Relaxed crystal structures

HgB2C8N8 (P-3m1), relaxed in r2SCAN+rVV10:
{"group": "P-3m1", "cell": {"a": 7.804, "c": 5.875}, "sites": [["Hg", "1a", 0, 0, 0], ["B", "2d", "1/3", "2/3", 0.3851], ["C", "2d", "1/3", "2/3", 0.6542], ["C", "6i", 0.223, 0.777, 0.2947], ["N", "2d", "1/3", "2/3", 0.8504], ["N", "6i", 0.1421, 0.8579, 0.2343]]}

HgPt(CN)2 (I4/mmm), relaxed in r2SCAN+rVV10:
{"group": "I4/mmm", "cell": {"a": 4.325, "c": 10.279}, "sites": [["Pt", "2a", 0, 0, 0], ["Hg", "2b", 0, 0, 0.5], ["C", "4e", 0, 0, 0.1888], ["N", "4e", 0, 0, 0.3018]]}

HgPt(CN)2 (Fddd), relaxed in r2SCAN+rVV10:
{"group": "Fddd", "origin": 1, "cell": {"a": 6.052, "b": 12.982, "c": 10.192}, "sites": [["Pt", "8a", 0, 0, 0], ["Hg", "8b", 0, 0, 0.5], ["C", "16g", 0, 0, 0.189], ["N", "16g", 0, 0, 0.3037]]}

HgAu2(CN)4 (C222), relaxed in r2SCAN+rVV10:
{"group": "C222", "cell": {"a": 3.527, "b": 18.57, "c": 5.8}, "sites": [["Hg", "2a", 0, 0, 0], ["Au", "4k", 0.25, 0.25, 0.2701], ["C", "8l", 0.2549, 0.144, 0.2538], ["N", "8l", 0.2526, 0.082, 0.2295]]}

HgAu2(CN)4 (C2/m), relaxed in r2SCAN+rVV10:
{"group": "C2/m", "cell": {"a": 18.342, "b": 3.614, "c": 5.777, "beta": 95.51}, "sites": [["Hg", "2a", 0, 0, 0], ["Au", "4i", 0.2527, 0, 0.7275], ["C", "4i", 0.1467, 0, 0.7581], ["C", "4i", 0.3605, 0, 0.7328], ["N", "4i", 0.0857, 0, 0.7936], ["N", "4i", 0.4241, 0, 0.7512]]}

Cu2Hg(CN)4 (P1), relaxed in r2SCAN+rVV10:
{"group": "P1", "cell": {"a": 5.424, "b": 5.964, "c": 6.046, "alpha": 109.68, "beta": 89.51, "gamma": 95.81}, "sites": [["Cu", "1a", 0.03, 0, 0], ["Cu", "1a", -0.4947, 0.0778, 0.6224], ["Hg", "1a", 0.1767, 0.5115, 0.5086], ["N", "1a", 0.8033, 0.1814, 0.2352], ["N", "1a", 0.2018, 0.1781, 0.8247], ["C", "1a", 0.676, 0.1585, 0.3845], ["C", "1a", 0.2293, 0.298, 0.7027], ["N", "1a", 0.1538, 0.8095, 0.1616], ["N", "1a", 0.7996, 0.7226, 0.743], ["C", "1a", 0.1738, 0.7011, 0.2861], ["C", "1a", 0.6669, 0.8499, 0.7051]]}

Ag2Hg(CN)4 (P1), relaxed in r2SCAN+rVV10:
{"group": "P1", "cell": {"a": 4.59, "b": 5.661, "c": 7.711, "alpha": 93.66, "beta": 110.54, "gamma": 93.84}, "sites": [["Ag", "1a", 0.03, 0, 0], ["Ag", "1a", -0.0977, 0.2136, 0.6369], ["Hg", "1a", 0.0165, 0.6604, 0.4083], ["N", "1a", 1.219, 0.167, 0.3216], ["N", "1a", 0.586, 0.1691, 0.9334], ["C", "1a", 0.477, 0.1891, 0.4251], ["C", "1a", 0.333, 0.1957, 0.8372], ["N", "1a", 0.3413, 0.7024, 0.1144], ["N", "1a", 0.6986, 0.6979, 0.7161], ["C", "1a", 0.5902, 0.6705, 0.2106], ["C", "1a", 0.4436, 0.6815, 0.6117]]}

HgPd(CN)2 (I4/mmm), relaxed in LDA:
{"group": "I4/mmm", "cell": {"a": 4.238, "c": 10.155}, "sites": [["Pd", "2a", 0, 0, 0], ["Hg", "2b", 0, 0, 0.5], ["C", "4e", 0, 0, 0.1902], ["N", "4e", 0, 0, 0.3046]]}

HgPd(CN)2 (Imm2), relaxed in r2SCAN+rVV10:
{"group": "Imm2", "cell": {"a": 3.37, "b": 9.611, "c": 6.22}, "sites": [["Pd", "2a", 0, 0, 0.04], ["Hg", "2b", 0, 0.5, 0.8685], ["C", "4d", 0, 0.2039, 0.0709], ["N", "4d", 0, 0.3234, 1.1042]]}

HgNi(CN)2 (C2), relaxed in r2SCAN+rVV10:
{"group": "C2", "cell": {"a": 7.52, "b": 5.169, "c": 4.498, "beta": 102.07}, "sites": [["Hg", "2a", 0, 0, 0], ["Ni", "2b", 0, 0.7624, 0.5], ["C", "4c", 0.22, 0.9182, 0.6732], ["N", "4c", 0.134, 0.508, 0.3058]]}

HgPd(CN)2 (Imm2), relaxed in LDA:
{"group": "Imm2", "cell": {"a": 3.198, "b": 9.77, "c": 6.258}, "sites": [["Hg", "2a", 0, 0, 0], ["Pd", "2b", 0, 0.5, 0.1636], ["C", "4d", 0, 0.3022, 0.1793], ["N", "4d", 0, 0.1831, 0.1907]]}

HgPt(CN)2 (Immm), relaxed in r2SCAN+D4:
{"group": "Immm", "cell": {"a": 3.419, "b": 5.649, "c": 9.494}, "sites": [["Hg", "2a", 0, 0, 0], ["Pt", "2d", 0.5, 0, 0.5], ["C", "4j", 0.5, 0, 0.2963], ["N", "4j", 0.5, 0, 0.1726]]}

HgPt(CN)2 (Pmn21), relaxed in r2SCAN+rVV10:
{"group": "Pmn2_1", "cell": {"a": 3.568, "b": 9.3, "c": 5.833}, "sites": [["Hg", "2a", 0, 0.2316, 0], ["Pt", "2a", 0, 0.6823, 0.1901], ["C", "2a", 0, 0.4866, 0.3057], ["C", "2a", 0, 0.8913, 0.1366], ["N", "2a", 0, 0.0162, 0.1438], ["N", "2a", 0, 0.3686, 0.3811]]}

HgPt(CN)2 (Amm2), relaxed in r2SCAN+rVV10:
{"group": "Amm2", "cell": {"a": 5.032, "b": 7.108, "c": 7.228}, "sites": [["Pt", "2a", 0, 0, 0], ["Hg", "2b", 0.5, 0, 0.4996], ["C", "4d", 0, 0.1892, 0.1882], ["N", "4d", 0, 0.3033, 0.3025]]}

HgPt(CN)2 (Aem2), relaxed in r2SCAN+rVV10:
{"group": "Aem2", "cell": {"a": 9.135, "b": 7.122, "c": 7.204}, "sites": [["Pt", "4c", 0.1802, 0.25, 0], ["Hg", "4c", 0.4786, 0.25, 0.4957], ["C", "8d", 0.1783, 0.439, 0.1885], ["N", "8d", 0.1783, 0.5534, 0.3023]]}

HgPt(CN)2 (P21), relaxed in r2SCAN+rVV10:
{"group": "P2_1", "cell": {"a": 8.872, "b": 7.635, "c": 3.669, "beta": 92.85}, "sites": [["Hg", "2a", 0.1304, 0, 0.5313], ["Pt", "2a", 0.6766, 0.3509, 0.8501], ["C", "2a", 0.5465, 0.5588, 0.8868], ["C", "2a", 0.828, 0.168, 0.8157], ["N", "2a", -0.0722, 0.0691, 0.7977], ["N", "2a", 0.5257, 0.1827, 1.0644]]}

Cu2Hg(CN)4 (P1), relaxed in r2SCAN+rVV10:
{"group": "P1", "cell": {"a": 4.349, "b": 5.81, "c": 7.301, "alpha": 88.79, "beta": 110.68, "gamma": 84.36}, "sites": [["Cu", "1a", 0.03, 0, 0], ["Cu", "1a", 0.8335, 0.1419, 0.6419], ["Hg", "1a", -0.0198, 0.5635, 0.3619], ["N", "1a", 0.3069, 0.091, 0.2451], ["N", "1a", 0.576, 0.0636, 0.8529], ["C", "1a", 0.5197, 0.107, 0.3943], ["C", "1a", 0.2856, 0.0931, 0.7915], ["N", "1a", 0.2692, 0.6701, 0.047], ["N", "1a", 0.7035, 0.5444, 0.6769], ["C", "1a", 0.5344, 0.592, 0.1437], ["C", "1a", 0.4275, 0.5674, 0.575]]}

Cu2Hg(CN)4 (Pmmm), relaxed in r2SCAN+rVV10:
{"group": "Pmmm", "cell": {"a": 3.042, "b": 4.619, "c": 8.323}, "sites": [["Hg", "1a", 0, 0, 0], ["Cu", "2r", 0, 0.5, 0.1458], ["C", "4v", 0.5, 0.2485, 0.4143], ["N", "2s", 0.5, 0, 0.3335], ["N", "2t", 0.5, 0.5, 0.3259]]}

Cu2Hg(CN)4 (Pm), relaxed in r2SCAN+rVV10:
{"group": "Pm", "cell": {"a": 5.186, "b": 5.725, "c": 6.54, "beta": 115.44}, "sites": [["Cu", "1a", 0, 0, 0], ["Cu", "1a", -0.0061, 0, 0.5185], ["N", "1a", 0.3782, 0, 0.1947], ["C", "1a", 0.6186, 0, 0.3226], ["N", "1a", 0.3748, 0, 0.7041], ["C", "1a", 0.62, 0, 0.8161], ["Hg", "1b", 0.5351, 0.5, 0.0398], ["C", "1b", 0.1167, 0.5, 0.8237], ["N", "1b", 0.8739, 0.5, 0.7075], ["C", "1b", 0.958, 0.5, 0.2415], ["N", "1b", 0.2046, 0.5, 0.3376]]}
